Relaxed point defects in CsPt8Si8 (C2/m)

Each is one defect in a periodic cell, named by the atoms that it adds and removes. Nearby atoms may have rearranged, and its site needn't be the most stable one. Unless it was free, the lattice is the bulk crystal's, which may come from another functional.

One interstitial He atom (Cs3HePt24Si24), relaxed in r2SCAN with the lattice free:
52
Lattice="5.9386 6.9017 0.5075 0 13.8033 0 -1.017 0 11.8541" pbc="T T T"
Cs 0.024 4.616 0.016
Cs 0.024 9.2 0.016
Cs 0.024 13.817 0.016
Pt 2.854 6.91 1.197
Pt 2.849 11.511 1.197
Pt 2.849 16.113 1.197
Si 2.914 4.609 1.935
Si 2.916 9.211 1.935
Si 2.906 13.811 1.934
Si 1.379 2.309 3.176
Pt 0.67 4.611 3.179
Si 1.385 6.91 3.18
Pt 0.672 9.209 3.171
Si 1.38 11.51 3.179
Pt 0.667 13.811 3.176
Si 4.084 6.909 3.47
Pt 4.817 9.212 3.465
Si 4.082 11.51 3.476
Pt 4.813 13.81 3.452
Si 4.08 16.111 3.476
Pt 4.816 18.41 3.465
Si 2.628 4.608 4.611
Si 2.627 9.209 4.61
Si 2.624 13.811 4.608
Pt 2.576 6.908 5.325
Pt 2.561 11.51 5.325
Pt 2.556 16.112 5.324
He -0.484 7.615 5.943
Pt 2.409 4.609 7.069
Pt 2.414 9.21 7.07
Pt 2.394 13.809 7.069
Si 2.346 6.909 7.786
Si 2.342 11.51 7.783
Si 2.343 16.111 7.784
Pt 0.153 2.31 8.929
Si 0.888 4.608 8.918
Pt 0.157 6.908 8.942
Si 0.89 9.209 8.918
Pt 0.154 11.508 8.929
Si 0.886 13.81 8.924
Pt 4.303 6.909 9.218
Si 3.591 9.211 9.218
Pt 4.3 11.513 9.215
Si 3.585 13.811 9.214
Pt 4.298 16.111 9.223
Si 3.59 18.412 9.215
Si 2.064 6.91 10.46
Si 2.056 11.511 10.459
Si 2.054 16.113 10.459
Pt 2.121 4.609 11.197
Pt 2.121 9.211 11.197
Pt 2.116 13.811 11.197
